Relaxed structures: P-3m1 Ag2BaS2(10-11) on I-42d CdSiAs2(110)

4 cells of Ag2BaS2(10-11) on 3 of CdSiAs2(110), with [11-2-3] along [1-10]; the film is strained by −0.5% and −3.0% in the plane and +1.5% along its normal. The learned potential PET-MAD placed the film on the substrate, for up to three pairs of terminations. DFT then relaxed up to 6 Å on each side of the interface, with the rest of the substrate held and the rest of the film rigid, and the same atoms of each slab alone.

The interface (56 Ag, 66 As, 28 Ba, 33 Cd, 56 S and 33 Si atoms), relaxed in r2SCAN+rVV10:
272
Lattice="5.0663 6.6295 0 -15.5457 6.6295 0 0 0 60.48" pbc="T T F"
As -11.065 6.015 7.459
As -4.194 6.015 7.459
As 2.677 6.015 7.459
As -0.189 2.437 7.954
As -8.864 9.067 7.954
As -1.994 9.067 7.954
Cd -4.653 3.59 8.354
Cd 2.218 3.59 8.354
Si -9.18 6.768 8.41
Si -2.309 6.768 8.41
Si 4.561 6.768 8.41
Cd -6.457 10.22 8.354
As -7.665 5.722 9.84
As -0.794 5.722 9.84
As -9.469 12.351 9.84
Cd -12.01 6.607 9.928
Cd -5.139 6.607 9.928
Cd 1.731 6.607 9.928
Si -7.808 3.349 9.997
Si -0.937 3.349 9.997
Si -9.612 9.979 9.997
As -3.169 2.596 10.258
As -11.844 9.225 10.258
As -4.973 9.225 10.258
As 0.249 2.643 11.947
As -8.426 9.272 11.947
As -1.556 9.272 11.947
Si -4.366 3.314 12.144
Si 2.505 3.314 12.144
Cd -15.527 6.646 12.134
Cd -8.656 6.646 12.134
Cd -1.786 6.646 12.134
Si -6.17 9.943 12.144
As -11.121 5.673 12.275
As -4.251 5.673 12.275
As 2.62 5.673 12.275
As -3.356 2.352 14.039
As -12.031 8.982 14.039
As -5.16 8.982 14.039
Cd -7.773 3.315 14.208
Cd -0.902 3.315 14.208
Si -12.11 6.63 14.208
Si -5.24 6.63 14.208
Si 1.631 6.63 14.208
Cd -9.577 9.944 14.208
As -7.488 5.935 14.376
As -0.618 5.935 14.376
As -9.293 12.564 14.376
As -10.924 5.935 16.125
As -4.053 5.935 16.125
As 2.818 5.935 16.125
Si 0 0 16.294
Cd -4.338 3.315 16.294
Cd 2.533 3.315 16.294
Si -8.675 6.629 16.294
Si -1.804 6.63 16.294
Cd -6.142 9.944 16.294
As 0.08 2.352 16.462
As -8.595 8.982 16.462
As -1.725 8.982 16.462
As -7.693 5.667 18.211
As -0.822 5.667 18.211
As -9.497 12.296 18.211
Si -7.773 3.315 18.38
Si -0.902 3.315 18.38
Cd -12.11 6.63 18.38
Cd -5.24 6.63 18.38
Cd 1.631 6.63 18.38
Si -9.577 9.944 18.38
As -3.151 2.62 18.548
As -11.826 9.249 18.548
As -4.955 9.249 18.548
As 0.285 2.62 20.297
As -8.39 9.249 20.297
As -1.52 9.249 20.297
Cd 0 0 20.466
Si -4.338 3.315 20.466
Si 2.533 3.315 20.466
Cd -8.675 6.629 20.466
Cd -1.804 6.63 20.466
Si -6.142 9.944 20.466
As -11.128 5.667 20.634
As -4.258 5.667 20.634
As 2.613 5.667 20.634
As -3.356 2.352 22.383
As -12.031 8.982 22.383
As -5.16 8.982 22.383
Cd -7.773 3.315 22.552
Cd -0.902 3.315 22.552
Si -12.11 6.63 22.552
Si -5.24 6.63 22.552
Si 1.631 6.63 22.552
Cd -9.577 9.944 22.552
As -7.488 5.935 22.72
As -0.618 5.935 22.72
As -9.293 12.564 22.72
As -4.029 5.927 24.45
As -10.929 5.914 24.471
As 2.831 5.919 24.476
Si -15.541 6.629 24.624
Si -8.683 6.635 24.644
Si -1.789 6.675 24.622
Cd -6.17 9.908 24.64
Cd -4.311 3.293 24.671
Cd -13.013 9.924 24.655
As 0.086 2.351 24.791
As -8.649 8.995 24.837
As -1.725 9.03 24.815
As -0.756 5.689 26.487
As -7.739 5.717 26.605
As -9.553 12.299 26.571
Si -0.916 3.351 26.681
Cd -12.124 6.523 26.747
Cd -5.244 6.52 26.696
Si -7.749 3.349 26.777
Cd 1.71 6.586 26.77
Si -9.659 9.928 26.784
As -3.14 2.592 26.934
As -4.92 9.161 26.892
As -11.908 9.165 27.003
Si -6.422 10.351 28.169
Cd -0.501 0.255 28.439
Cd -1.941 6.83 28.529
Si 2.352 3.492 28.728
Cd -9.023 6.814 28.665
As -6.601 2.819 28.773
As 0.075 2.821 28.762
Si -4.29 3.533 28.8
As -8.531 9.473 28.82
As -4.264 5.827 28.96
As -11.378 5.713 29.22
As 2.367 5.713 29.205
S -3.541 2.882 30.692
Ag -1.066 3.902 30.913
Ag -5.453 6.082 31.141
Ag -12.868 8.927 31.073
Ag -9.015 7.118 31.688
Ba -9.106 11.981 31.676
S 0.307 1.611 31.9
S -7.559 5.09 31.924
Ba -1.322 8.876 32.04
S -11.503 6.884 32.076
Ba -5.269 10.538 32.083
Ba 2.548 7.062 32.156
S -0.382 5.848 32.409
S -11.913 10.843 32.487
S -4.128 7.715 32.572
S -8.011 9.289 32.571
Ag 1.08 3.83 33.191
Ag -2.767 5.677 33.237
Ag -6.615 7.279 33.426
Ag -10.502 8.915 33.423
Ag 0.212 1.323 34.428
Ag -7.682 4.735 34.482
Ag -11.609 6.341 34.574
Ag -3.809 2.914 35.027
S 2.743 7.563 35.24
S -1.196 9.244 35.19
S -5.059 10.937 35.258
S -8.969 12.544 35.278
Ba -0.101 6.327 35.533
Ba -3.992 8.089 35.611
Ba -7.863 9.736 35.61
Ba -11.749 11.332 35.577
S -2.925 5.163 35.798
S 0.959 3.474 35.879
S -6.779 6.806 35.94
S -10.663 8.478 35.961
Ag -1.486 3.077 36.628
Ag -5.372 4.735 36.628
Ag -9.259 6.392 36.628
Ag -13.145 8.049 36.628
Ag 2.545 7.245 37.942
Ag -1.341 8.902 37.942
Ag -5.228 10.56 37.942
Ag -9.114 12.217 37.942
S 0.083 6.824 38.683
S -3.804 8.481 38.683
S -7.69 10.139 38.683
S -11.577 11.796 38.683
Ba 1.167 3.945 38.978
Ba -2.719 5.602 38.978
Ba -6.606 7.259 38.978
Ba -10.492 8.917 38.978
S -1.633 2.72 39.273
S -5.519 4.378 39.273
S -9.406 6.035 39.273
S -13.292 7.692 39.273
Ag -0.214 0.645 40.016
Ag -4.101 2.303 40.016
Ag -7.987 3.96 40.016
Ag -11.874 5.617 40.016
Ag -0.07 6.47 41.33
Ag -3.956 8.128 41.33
Ag -7.843 9.785 41.33
Ag -11.729 11.442 41.33
S 1.354 4.392 42.072
S -2.532 6.049 42.072
S -6.418 7.706 42.072
S -10.305 9.364 42.072
Ba -1.447 3.17 42.367
Ba -5.334 4.827 42.367
Ba -9.22 6.485 42.367
Ba -13.107 8.142 42.367
S -0.361 0.288 42.661
S -4.247 1.946 42.661
S -8.134 3.603 42.661
S -12.02 5.26 42.661
Ag 2.237 6.5 43.404
Ag -1.649 8.157 43.404
Ag -5.536 9.815 43.404
Ag -9.422 11.472 43.404
Ag 1.202 4.038 44.719
Ag -2.684 5.696 44.719
Ag -6.571 7.353 44.719
Ag -10.457 9.01 44.719
S -1.26 3.617 45.46
S -5.147 5.274 45.46
S -9.033 6.932 45.46
S -12.92 8.589 45.46
Ba -0.176 0.738 45.755
Ba -4.062 2.395 45.755
Ba -7.949 4.052 45.755
Ba -11.835 5.71 45.755
S 2.091 6.143 46.05
S -1.796 7.8 46.05
S -5.682 9.458 46.05
S -9.569 11.115 46.05
Ag -0.377 5.725 46.793
Ag -4.264 7.383 46.793
Ag -8.15 9.04 46.793
Ag -12.037 10.697 46.793
Ag -1.413 3.263 48.107
Ag -5.299 4.921 48.107
Ag -9.185 6.578 48.107
Ag -13.072 8.236 48.107
S 0.011 1.202 48.803
S -3.876 2.859 48.803
S -7.762 4.517 48.803
S -11.648 6.174 48.803
Ba 2.244 6.562 49.126
Ba -1.642 8.22 49.126
Ba -5.528 9.877 49.126
Ba -9.415 11.535 49.126
S -0.558 5.362 49.518
S -4.444 7.02 49.518
S -8.331 8.677 49.518
S -12.217 10.335 49.518
Ag 0.865 3.315 50.367
Ag -3.021 4.973 50.367
Ag -6.907 6.63 50.367
Ag -10.794 8.287 50.367
Ag -0.209 0.716 51.292
Ag -4.096 2.373 51.292
Ag -7.982 4.03 51.292
Ag -11.868 5.688 51.292
S 2.445 7.03 52.211
S -1.442 8.687 52.211
S -5.328 10.345 52.211
S -9.215 12.002 52.211
Ba -0.342 5.855 52.651
Ba -4.228 7.513 52.651
Ba -8.114 9.17 52.651
Ba -12.001 10.827 52.651
Ag -1.692 2.671 52.782
Ag -5.578 4.328 52.782
Ag -9.465 5.985 52.782
Ag -13.351 7.643 52.782
S 0.767 3.049 52.985
S -3.12 4.706 52.985
S -7.006 6.363 52.985
S -10.893 8.021 52.985

The strained slab of P-3m1 Ag2BaS2(10-11) alone (56 Ag, 28 Ba and 56 S atoms), relaxed in r2SCAN+rVV10:
140
Lattice="5.0663 6.6295 0 -15.5457 6.6295 0 0 0 34.56" pbc="T T F"
S 0.22 1.639 6.699
S -3.667 3.297 6.699
S -7.554 4.953 6.697
S -11.44 6.61 6.697
Ag -1.219 3.656 6.907
Ag -5.106 5.314 6.906
Ag -8.992 6.971 6.907
Ag -12.878 8.628 6.907
Ba 2.506 7.114 7.02
Ba -1.38 8.771 7.021
Ba -5.267 10.428 7.019
Ba -9.153 12.086 7.02
S -0.28 5.942 7.428
S -4.167 7.599 7.428
S -8.053 9.257 7.427
S -11.94 10.914 7.428
Ag 1.196 3.983 8.331
Ag -2.691 5.64 8.331
Ag -6.577 7.298 8.331
Ag -10.462 8.956 8.331
Ag 0.134 1.407 9.295
Ag -3.753 3.064 9.296
Ag -7.641 4.723 9.293
Ag -11.526 6.38 9.293
S 2.727 7.62 10.141
S -1.16 9.278 10.14
S -5.047 10.935 10.14
S -8.932 12.592 10.14
Ba -0.079 6.42 10.524
Ba -3.965 8.077 10.524
Ba -7.851 9.734 10.524
Ba -11.738 11.391 10.524
S 0.976 3.49 10.832
S -2.911 5.148 10.832
S -6.797 6.804 10.832
S -10.684 8.462 10.831
Ag -1.491 3.08 11.542
Ag -5.377 4.737 11.542
Ag -9.264 6.394 11.542
Ag -13.15 8.052 11.542
Ag 2.54 7.247 12.856
Ag -1.346 8.905 12.856
Ag -5.233 10.562 12.856
Ag -9.119 12.22 12.856
S 0.078 6.826 13.597
S -3.809 8.484 13.597
S -7.695 10.141 13.597
S -11.582 11.798 13.597
Ba 1.162 3.947 13.892
Ba -2.724 5.604 13.892
Ba -6.611 7.262 13.892
Ba -10.497 8.919 13.892
S -1.638 2.723 14.187
S -5.524 4.38 14.187
S -9.41 6.038 14.187
S -13.297 7.695 14.187
Ag -0.219 0.647 14.93
Ag -4.106 2.305 14.93
Ag -7.992 3.962 14.93
Ag -11.879 5.62 14.93
Ag -0.075 6.473 16.244
Ag -3.961 8.13 16.244
Ag -7.847 9.787 16.244
Ag -11.734 11.445 16.244
S 1.349 4.394 16.985
S -2.537 6.052 16.985
S -6.423 7.709 16.985
S -10.31 9.366 16.985
Ba -1.452 3.172 17.281
Ba -5.339 4.83 17.281
Ba -9.225 6.487 17.281
Ba -13.112 8.144 17.281
S -0.366 0.291 17.575
S -4.252 1.948 17.575
S -8.139 3.605 17.575
S -12.025 5.263 17.575
Ag 2.232 6.502 18.318
Ag -1.654 8.16 18.318
Ag -5.54 9.817 18.318
Ag -9.427 11.474 18.318
Ag 1.197 4.041 19.633
Ag -2.689 5.698 19.633
Ag -6.576 7.355 19.633
Ag -10.462 9.013 19.633
S -1.265 3.619 20.374
S -5.152 5.277 20.374
S -9.038 6.934 20.374
S -12.924 8.591 20.374
Ba -0.181 0.74 20.669
Ba -4.067 2.397 20.669
Ba -7.953 4.055 20.669
Ba -11.84 5.712 20.669
S 2.086 6.145 20.963
S -1.801 7.803 20.963
S -5.687 9.46 20.963
S -9.573 11.117 20.963
Ag -0.382 5.728 21.707
Ag -4.269 7.385 21.707
Ag -8.155 9.042 21.707
Ag -12.042 10.7 21.707
Ag -1.417 3.266 23.021
Ag -5.304 4.923 23.021
Ag -9.19 6.581 23.021
Ag -13.077 8.238 23.021
S 0.006 1.204 23.717
S -3.881 2.862 23.717
S -7.767 4.519 23.717
S -11.653 6.176 23.717
Ba 2.24 6.565 24.04
Ba -1.647 8.222 24.04
Ba -5.533 9.88 24.04
Ba -9.42 11.537 24.04
S -0.563 5.365 24.432
S -4.449 7.022 24.432
S -8.336 8.68 24.432
S -12.222 10.337 24.432
Ag 0.861 3.318 25.281
Ag -3.026 4.975 25.281
Ag -6.912 6.632 25.281
Ag -10.799 8.29 25.281
Ag -0.214 0.718 26.205
Ag -4.1 2.375 26.205
Ag -7.987 4.033 26.205
Ag -11.873 5.69 26.205
S 2.44 7.032 27.125
S -1.447 8.69 27.125
S -5.333 10.347 27.125
S -9.22 12.004 27.125
Ba -0.347 5.858 27.565
Ba -4.233 7.515 27.565
Ba -8.119 9.172 27.565
Ba -12.006 10.83 27.565
Ag -1.697 2.673 27.696
Ag -5.583 4.33 27.696
Ag -9.47 5.988 27.696
Ag -13.356 7.645 27.696
S 0.762 3.051 27.899
S -3.125 4.708 27.899
S -7.011 6.366 27.899
S -10.898 8.023 27.899
